Relaxed structures: Fm-3m Pd(110) on I41/amd LuVO4(100)

8 cells of Pd(110) on 2 of LuVO4(100), with [1-12] along [01-1]; the film is strained by +3.9% and −3.6% in the plane and +0.2% along its normal. The learned potential PET-MAD placed the film on the substrate, for up to three pairs of terminations. DFT then relaxed up to 6 Å on each side of the interface, with the rest of the substrate held and the rest of the film rigid, and the same atoms of each slab alone.

The interface (Lu24O96Pd72V24), relaxed in r2SCAN+rVV10:
216
Lattice="6.1948 6.9453 0 -6.1948 6.9453 0 0 0 46.08" pbc="T T F"
O -1.189 3.467 6.822
O -0.354 6.947 6.821
O 5.841 6.947 6.821
O -1.189 10.412 6.822
O 1.127 4.762 7.949
O -2.665 5.65 7.95
O 3.53 5.65 7.95
O 1.127 11.708 7.949
O 1.124 2.176 7.95
V -0.02 3.471 7.997
V -1.52 6.943 7.999
V 4.675 6.943 7.999
O -2.669 8.234 7.954
O 3.526 8.234 7.954
O 1.124 9.121 7.95
V -0.02 10.416 7.997
Lu -3.068 3.471 8.157
Lu -4.668 6.943 8.156
Lu 1.526 6.943 8.156
Lu -3.068 10.416 8.157
O -1.06 3.471 9.383
O -0.482 6.94 9.385
O 5.713 6.94 9.385
O -1.06 10.416 9.383
O 2.656 3.472 10.278
O -4.199 6.941 10.28
O 1.995 6.941 10.28
O 2.656 10.417 10.278
O 0.476 2.168 11.588
Lu -1.523 3.473 11.557
V 1.562 3.473 11.589
O 0.471 4.775 11.589
O -2.021 5.638 11.594
O 4.173 5.638 11.594
V -3.106 6.945 11.591
Lu -0.019 6.947 11.56
V 3.088 6.945 11.591
Lu 6.176 6.947 11.56
O -2.017 8.249 11.589
O 4.177 8.249 11.589
O 0.476 9.113 11.588
Lu -1.523 10.418 11.557
V 1.562 10.418 11.589
O 0.471 11.72 11.589
O 2.644 3.473 12.898
O -4.192 6.945 12.898
O 2.002 6.945 12.898
O 2.644 10.418 12.898
O -1.095 3.473 13.751
O -0.454 6.945 13.751
O 5.741 6.945 13.751
O -1.095 10.418 13.751
O 1.095 2.163 15.06
Lu -3.097 3.473 15.06
V 0 3.473 15.06
Lu 3.097 3.473 15.06
O 1.095 4.782 15.06
O -2.644 5.636 15.06
O 3.551 5.636 15.06
Lu -4.646 6.945 15.06
V -1.549 6.945 15.06
Lu 1.549 6.945 15.06
V 4.646 6.945 15.06
O -2.644 8.255 15.061
O 3.551 8.255 15.061
O 1.095 9.108 15.06
V 0 10.418 15.06
O 1.095 11.728 15.06
O -1.095 3.473 16.37
O -0.454 6.945 16.37
O 5.741 6.945 16.37
O -1.095 10.418 16.37
O 2.644 3.473 17.224
O -4.192 6.945 17.224
O 2.002 6.945 17.224
O 2.644 10.418 17.224
Lu 0 0 18.533
O 0.454 2.163 18.533
Lu -1.549 3.473 18.533
V 1.549 3.473 18.533
O 0.454 4.782 18.533
O -2.002 5.636 18.533
O 4.192 5.636 18.533
V -3.097 6.945 18.533
Lu 0 6.945 18.533
V 3.097 6.945 18.533
O -2.002 8.255 18.533
O 4.192 8.255 18.533
O 0.454 9.108 18.533
Lu -1.549 10.418 18.533
V 1.549 10.418 18.533
O 0.454 11.728 18.533
O 2.644 3.473 19.843
O -4.192 6.945 19.843
O 2.002 6.945 19.843
O 2.644 10.418 19.843
O -1.095 3.473 20.696
O -0.454 6.945 20.696
O 5.741 6.945 20.696
O -1.095 10.418 20.696
O 1.091 2.166 21.998
Lu -3.098 3.472 22.002
V -0.003 3.469 22.004
Lu 3.096 3.474 22.001
O 1.089 4.776 22.013
O -2.641 5.643 22.013
O 3.56 5.64 21.996
Lu -4.621 6.948 22.034
V -1.546 6.947 22.009
Lu 1.552 6.945 22.001
V 4.654 6.944 21.997
O -2.643 8.249 22.004
O 3.563 8.249 21.997
O 1.097 9.113 21.993
V 0.007 10.421 21.992
O 1.097 11.728 21.988
O -1.11 3.459 23.309
O 5.788 6.942 23.287
O -0.478 6.957 23.341
O -1.094 10.424 23.298
O 2.02 6.948 24.132
O 2.61 10.457 24.145
O 2.664 3.413 24.153
O -4.148 6.965 24.239
O 0.427 4.772 25.414
O 4.231 5.641 25.447
Lu 6.178 6.934 25.409
O 0.403 9.098 25.431
Lu -1.557 10.416 25.417
Lu -1.528 3.464 25.461
V 1.565 3.487 25.478
Lu -0.024 6.934 25.495
V 3.101 6.94 25.455
O 4.23 8.236 25.463
V 1.548 10.381 25.482
O 0.459 2.164 25.553
V -3.152 6.938 25.644
O 0.432 11.696 25.583
O -2.005 5.642 25.654
O -2.02 8.26 25.792
O 2.738 3.594 26.695
O 1.88 6.924 26.663
O 2.778 10.29 26.671
O -4.406 6.867 26.813
Pd -1.71 8.596 28.247
Pd 0.469 0.83 28.331
Pd -0.268 3.423 28.333
Pd -0.985 6.02 28.301
Pd 3.657 4.263 28.413
Pd 1.27 12.122 28.396
Pd 2.86 6.902 28.463
Pd 2.119 9.542 28.478
Pd 2.091 2.52 29.679
Pd -2.486 4.284 29.704
Pd 1.293 5.128 29.677
Pd 5.19 5.999 29.681
Pd -3.285 6.874 29.673
Pd 0.53 7.741 29.661
Pd 4.487 8.618 29.671
Pd -0.229 10.346 29.668
Pd -1.758 8.598 31.02
Pd 0.594 0.765 31.07
Pd -0.185 3.381 31.101
Pd 3.658 4.257 31.083
Pd -0.974 5.991 31.079
Pd 2.905 6.858 31.071
Pd 2.126 9.446 31.082
Pd 1.362 12.046 31.079
Pd 2.143 2.501 32.447
Pd 5.24 5.974 32.436
Pd -3.278 6.846 32.438
Pd 0.578 7.713 32.435
Pd 4.466 8.573 32.441
Pd -0.202 10.31 32.433
Pd -2.507 4.234 32.454
Pd 1.36 5.113 32.451
Pd 0.591 0.762 33.823
Pd -0.183 3.366 33.823
Pd 3.688 4.235 33.823
Pd -0.958 5.971 33.823
Pd 2.914 6.839 33.823
Pd -1.732 8.575 33.823
Pd 2.139 9.444 33.823
Pd 1.365 12.048 33.823
Pd 2.14 2.499 35.169
Pd -2.506 4.235 35.169
Pd 1.366 5.104 35.169
Pd 5.237 5.972 35.169
Pd -3.28 6.84 35.169
Pd 0.591 7.708 35.169
Pd 4.463 8.576 35.169
Pd -0.183 10.312 35.169
Pd 0.592 0.762 36.541
Pd -0.182 3.366 36.541
Pd 3.69 4.234 36.541
Pd -0.956 5.971 36.541
Pd 2.915 6.839 36.541
Pd -1.731 8.575 36.541
Pd 2.141 9.443 36.541
Pd 1.367 12.048 36.541
Pd 2.143 2.497 37.951
Pd -2.503 4.233 37.951
Pd 1.369 5.101 37.951
Pd 5.24 5.97 37.951
Pd -3.278 6.838 37.951
Pd 0.594 7.706 37.951
Pd 4.466 8.574 37.951
Pd -0.18 10.31 37.951
Pd 0.594 0.762 39.222
Pd -0.18 3.366 39.222
Pd 3.691 4.235 39.222
Pd -0.955 5.971 39.222
Pd 2.917 6.839 39.222
Pd -1.729 8.575 39.222
Pd 2.143 9.444 39.222
Pd 1.368 12.048 39.222

The strained slab of Fm-3m Pd(110) alone (Pd72), relaxed in r2SCAN+rVV10:
72
Lattice="6.1948 6.9453 0 -6.1948 6.9453 0 0 0 24" pbc="T T F"
Pd 0.585 0.77 6.604
Pd -0.19 3.374 6.604
Pd 3.682 4.242 6.604
Pd -0.964 5.979 6.604
Pd 2.908 6.847 6.604
Pd -1.738 8.583 6.604
Pd 2.133 9.451 6.604
Pd 1.359 12.056 6.604
Pd 2.133 2.506 7.852
Pd -2.513 4.242 7.852
Pd 1.359 5.11 7.852
Pd 5.231 5.978 7.852
Pd -3.287 6.846 7.852
Pd 0.585 7.714 7.852
Pd 4.456 8.583 7.852
Pd -0.19 10.319 7.852
Pd 0.584 0.769 9.27
Pd -0.19 3.373 9.27
Pd 3.682 4.241 9.27
Pd -0.964 5.978 9.27
Pd 2.907 6.846 9.27
Pd -1.739 8.582 9.27
Pd 2.133 9.45 9.27
Pd 1.358 12.055 9.27
Pd 2.133 2.505 10.631
Pd -2.513 4.241 10.631
Pd 1.359 5.109 10.631
Pd 5.23 5.977 10.631
Pd -3.288 6.845 10.631
Pd 0.584 7.714 10.631
Pd 4.456 8.582 10.631
Pd -0.19 10.318 10.631
Pd 0.584 0.768 12.006
Pd -0.19 3.373 12.006
Pd 3.681 4.241 12.006
Pd -0.965 5.977 12.006
Pd 2.907 6.845 12.006
Pd -1.739 8.582 12.006
Pd 2.133 9.45 12.006
Pd 1.358 12.054 12.006
Pd 2.133 2.506 13.352
Pd -2.513 4.242 13.352
Pd 1.359 5.11 13.352
Pd 5.231 5.978 13.352
Pd -3.287 6.846 13.352
Pd 0.585 7.714 13.352
Pd 4.456 8.583 13.352
Pd -0.19 10.319 13.352
Pd 0.586 0.768 14.724
Pd -0.189 3.373 14.724
Pd 3.683 4.241 14.724
Pd -0.963 5.977 14.724
Pd 2.909 6.845 14.724
Pd -1.737 8.582 14.724
Pd 2.134 9.45 14.724
Pd 1.36 12.054 14.724
Pd 2.136 2.503 16.134
Pd -2.51 4.24 16.134
Pd 1.362 5.108 16.134
Pd 5.234 5.976 16.134
Pd -3.284 6.844 16.134
Pd 0.587 7.712 16.134
Pd 4.459 8.581 16.134
Pd -0.187 10.317 16.134
Pd 0.587 0.768 17.405
Pd -0.187 3.373 17.405
Pd 3.685 4.241 17.405
Pd -0.962 5.977 17.405
Pd 2.91 6.846 17.405
Pd -1.736 8.582 17.405
Pd 2.136 9.45 17.405
Pd 1.361 12.055 17.405
